Relaxed point defects in CuAlTe2 (I-42d)

Each is one defect in a periodic cell, named by the atoms that it adds and removes. Nearby atoms may have rearranged, and its site needn't be the most stable one. Unless it was free, the lattice is the bulk crystal's, which may come from another functional.

Ni in place of one Cu atom (Al12Cu11NiTe24, charge +1, atomic moments summing to 1.7 μB), relaxed in r2SCAN+rVV10:
48
Lattice="3.0075 -9.0226 -5.9756 3.0075 9.0226 -5.9756 9.0226 -3.0075 5.9756" pbc="T T T"
Ni 6.036 0.012 -11.885
Cu 6.021 -2.981 -8.992
Al 9.026 -0.012 -8.949
Te 4.507 -4.422 -7.498
Te 7.503 -1.552 -7.466
Te 4.512 1.556 -7.479
Al 6.05 -5.957 -6.015
Cu 3.011 -3.003 -5.981
Cu 9.016 -3.011 -5.986
Al 5.997 0.002 -5.964
Al 12.02 -0.003 -5.956
Cu 3.009 3.002 -5.978
Al 6.018 6.006 -5.951
Te 4.494 -7.472 -4.503
Te 7.577 -4.494 -4.475
Te 13.56 -4.529 -4.54
Te 4.435 -1.503 -4.466
Te 10.455 -1.506 -4.49
Te 7.572 1.501 -4.491
Te 4.452 4.501 -4.482
Cu 2.999 -6.011 -2.996
Cu 9.021 -6.012 -2.995
Al 6.01 -3 -2.984
Al 12.021 -2.991 -2.995
Cu 2.983 -0.005 -2.97
Cu 9.008 -0.005 -2.992
Al 6.016 2.995 -2.992
Al 12.001 3.002 -2.995
Cu 9.028 6.007 -2.984
Te 10.548 -10.62 -1.472
Te 7.528 -7.463 -1.504
Te 4.504 -4.567 -1.501
Te 10.537 -4.57 -1.514
Te 1.468 -1.436 -1.471
Te 7.513 -1.448 -1.496
Te 4.51 1.446 -1.493
Te 10.526 1.426 -1.507
Te 7.51 4.559 -1.5
Cu 6.014 -6.02 -0.008
Al 9.029 -3.006 -0.021
Cu 6.014 -0.003 -0.002
Al 8.987 2.952 -0.033
Te 10.584 -7.505 1.488
Te 7.464 -4.504 1.472
Te 4.576 -1.501 1.502
Te 10.585 -1.511 1.485
Te 7.451 1.485 1.51
Al 9.038 -0.01 2.986

Ni in place of one Cu atom (Al12Cu11NiTe24, atomic moments summing to 0.9 μB), loosely relaxed in r2SCAN+rVV10:
48
Lattice="3.0075 -9.0226 -5.9756 3.0075 9.0226 -5.9756 9.0226 -3.0075 5.9756" pbc="T T T"
Ni 6.028 -0.028 -11.904
Cu 6.015 -2.996 -8.979
Al 9.011 -0.001 -8.969
Te 4.51 -4.455 -7.494
Te 7.518 -1.562 -7.47
Te 4.514 1.558 -7.478
Al 6.017 -6.016 -6
Cu 3.012 -3.02 -5.987
Cu 9.021 -3.016 -5.975
Al 6.011 -0.002 -5.986
Al 12.045 -0.033 -5.984
Te 4.451 -7.513 -4.502
Te 7.567 -4.52 -4.487
Te 13.567 -4.509 -4.501
Te 4.457 -1.51 -4.495
Te 10.474 -1.514 -4.485
Te 7.57 1.5 -4.497
Te 4.457 4.516 -4.497
Cu 3.013 -6.014 -2.996
Cu 9.023 -6.022 -2.996
Al 6.012 -3.01 -2.999
Al 12.029 -3.012 -2.982
Cu 3.006 -0.009 -3.008
Cu 9.022 -0.001 -3
Al 6.016 3.007 -3.006
Te 10.573 -10.639 -1.491
Te 7.529 -7.483 -1.503
Te 4.502 -4.554 -1.499
Te 10.526 -4.574 -1.5
Te 1.467 -1.412 -1.521
Te 7.515 -1.45 -1.511
Te 4.515 1.446 -1.516
Te 10.525 1.446 -1.508
Te 7.512 4.561 -1.506
Cu 6.016 -6.02 -0.016
Al 2.987 -2.984 -0.015
Al 9.019 -3.008 -0.02
Cu 6.014 -0.002 -0.01
Cu 12.033 0.003 -0.012
Al 9.013 2.993 -0.018
Te 10.579 -7.523 1.483
Te 7.46 -4.509 1.473
Te 4.562 -1.502 1.488
Te 10.584 -1.507 1.467
Te 7.464 1.493 1.491
Al 9.011 -6.018 2.969
Cu 6.019 -3.007 2.981
Al 9.029 -0.017 2.974

Ni in place of one Cu atom (Al12Cu11NiTe24, charge +2, atomic moments summing to 0.9 μB), relaxed in r2SCAN+rVV10:
48
Lattice="3.0075 -9.0226 -5.9756 3.0075 9.0226 -5.9756 9.0226 -3.0075 5.9756" pbc="T T T"
Ni 6.036 0.011 -11.891
Cu 6.02 -2.998 -9.022
Al 9.028 -0.013 -8.945
Te 4.515 -4.417 -7.508
Te 7.493 -1.566 -7.488
Te 4.525 1.56 -7.491
Al 6.054 -5.959 -6.014
Cu 9.015 -3.016 -6.011
Al 6.002 -0.003 -5.961
Al 12.021 0 -5.957
Al 6.021 6.002 -5.947
Te 13.566 -4.528 -4.55
Te 4.496 -7.478 -4.514
Te 7.588 -4.489 -4.486
Te 4.433 -1.51 -4.476
Te 10.45 -1.516 -4.509
Te 7.58 1.506 -4.498
Te 4.453 4.482 -4.499
Cu 3 -6.015 -3.018
Cu 9.023 -6.015 -3.012
Al 6.011 -3.004 -2.975
Al 12.022 -2.991 -2.995
Cu 2.979 -0.018 -2.982
Cu 9.009 -0.014 -3.014
Al 6.016 2.991 -2.983
Al 12.005 2.999 -2.985
Te 10.547 -10.629 -1.476
Te 7.531 -7.451 -1.513
Te 4.499 -4.579 -1.508
Te 10.534 -4.577 -1.526
Te 1.468 -1.432 -1.473
Te 7.525 -1.443 -1.505
Te 4.506 1.432 -1.505
Te 10.517 1.414 -1.518
Te 7.521 4.558 -1.509
Cu 6.015 -6.019 -0.013
Cu 12.034 -6.012 -0.021
Al 9.03 -3.013 -0.009
Cu 6.011 -0.013 -0.016
Cu 12.032 -0.016 -0.025
Al 8.987 2.947 -0.025
Te 10.59 -7.499 1.477
Te 7.459 -4.511 1.475
Te 4.583 -1.501 1.495
Te 10.595 -1.509 1.475
Te 7.447 1.471 1.501
Cu 6.02 -3.016 2.986
Al 9.04 -0.016 2.994

Ni in place of one Cu atom (Al32Cu31NiTe64, charge -1), relaxed in r2SCAN+rVV10:
128
Lattice="0 -12.0301 -11.9513 -12.0301 0 -11.9513 12.0301 0 -11.9513" pbc="T T T"
Te -1.511 -10.475 -31.376
Te -4.46 -10.527 -28.385
Te 1.558 -10.529 -28.39
Te -1.557 -7.513 -28.386
Cu 3.01 -12.028 -26.892
Al 0.004 -9.018 -26.899
Cu -3.003 -6.01 -26.887
Te -7.526 -10.573 -25.396
Te -1.502 -10.573 -25.397
Te 4.518 -10.575 -25.396
Te -4.513 -7.467 -25.398
Te 1.501 -7.461 -25.396
Te -1.503 -4.548 -25.399
Cu 6.028 -12.027 -23.904
Al -9.061 -9.055 -23.873
Al -3.009 -9.016 -23.899
Al 3.012 -9.017 -23.906
Cu -0.002 -6.003 -23.907
Al -2.972 -2.975 -23.875
Te -10.661 -10.573 -22.461
Te -1.371 -1.462 -22.461
Te -4.571 -10.522 -22.411
Te 1.451 -10.522 -22.408
Te 7.479 -10.525 -22.403
Te -7.471 -7.524 -22.414
Te -1.447 -7.514 -22.407
Te 4.57 -7.52 -22.407
Te -4.562 -4.506 -22.415
Te 1.451 -4.502 -22.41
Al -9.063 -12 -20.958
Al -2.967 -0.033 -20.958
Al -3.013 -12.026 -20.917
Cu -12.017 -9.041 -20.927
Cu -6.021 -9.021 -20.914
Cu 0 -9.02 -20.912
Cu 6.022 -9.026 -20.916
Al -9.021 -6.024 -20.917
Al -3.012 -6.007 -20.918
Al 3.002 -6.006 -20.93
Cu -6.01 -3.009 -20.913
Cu -0.012 -2.994 -20.928
Te -7.528 -10.481 -19.427
Te -1.506 -10.477 -19.418
Te 4.512 -10.477 -19.419
Te -10.53 -7.577 -19.426
Te -4.512 -7.569 -19.421
Te 1.506 -7.563 -19.421
Te 7.521 -7.566 -19.419
Te -7.522 -4.46 -19.423
Te -1.502 -4.454 -19.428
Te 4.511 -4.462 -19.422
Te 1.508 -1.555 -19.424
Te -4.504 -1.548 -19.426
Al -6.018 -12.017 -17.927
Cu -9.02 -9.022 -17.932
Cu -3.008 -9.021 -17.928
Cu 3.007 -9.021 -17.929
Cu 9.024 -9.023 -17.93
Al -12.018 -6.013 -17.927
Al -6.016 -6.014 -17.926
Al -0.013 -6.018 -17.927
Al 6.015 -6.014 -17.927
Cu -3.009 -3.008 -17.934
Cu 3.008 -3.007 -17.932
Al -6.014 -0.012 -17.927
Al 0 0 -17.947
Te -4.446 -10.534 -16.427
Te 1.558 -10.521 -16.431
Te -7.575 -7.516 -16.431
Te -1.556 -7.524 -16.428
Te 4.458 -7.515 -16.433
Te -10.478 -4.505 -16.427
Te -4.455 -4.511 -16.432
Te 1.557 -4.516 -16.437
Te 7.572 -4.513 -16.432
Te -7.584 -1.496 -16.428
Te -1.557 -1.502 -16.44
Te 4.459 -1.501 -16.435
Cu -2.99 -12.016 -14.922
Al -0.034 -9.061 -14.905
Al -6.005 -9.018 -14.946
Al 6.007 -9.028 -14.936
Cu -9.021 -6.008 -14.939
Cu -3.008 -6.019 -14.94
Cu 3.003 -6.019 -14.937
Al -11.998 -2.968 -14.903
Al -6.025 -3.01 -14.947
Al -0.004 -3.012 -14.948
Al 6.021 -3.001 -14.937
Cu -9.04 -0.009 -14.927
Cu -3.007 0 -14.942
Te -1.455 -10.654 -13.387
Te -4.51 -7.469 -13.44
Te 1.502 -7.482 -13.449
Te -7.518 -4.558 -13.439
Te -1.502 -4.567 -13.442
Te 4.511 -4.561 -13.445
Te -4.519 -1.451 -13.449
Te 1.502 -1.455 -13.447
Te 7.522 -1.458 -13.446
Te -10.574 -1.373 -13.391
Al -2.977 -9.058 -11.981
Cu -6.014 -6.014 -11.955
Cu 0.003 -6.026 -11.954
Cu 6.014 -6.016 -11.953
Al -9.054 -2.971 -11.983
Al -3.013 -3.009 -11.956
Ni -12.028 -0.003 -11.953
Cu -6.025 0 -11.954
Cu 0.001 0 -11.954
Al 3.01 -3.009 -11.947
Te -1.451 -7.529 -10.458
Te -4.567 -4.507 -10.455
Te 1.449 -4.512 -10.456
Te -7.477 -1.504 -10.456
Te -1.452 -1.506 -10.456
Te 4.574 -1.504 -10.459
Al -3.001 -6.022 -8.976
Cu -6.018 -3.001 -8.965
Cu 0.001 -3.008 -8.961
Al 3.012 -0.002 -8.966
Te -1.506 -4.464 -7.468
Te -4.512 -1.551 -7.464
Te 1.505 -1.551 -7.465
Cu -3.005 -3.006 -5.974
Cu 3.007 -3.01 -5.976
Al -0.001 0.001 -5.959
Te -1.557 -1.505 -4.476
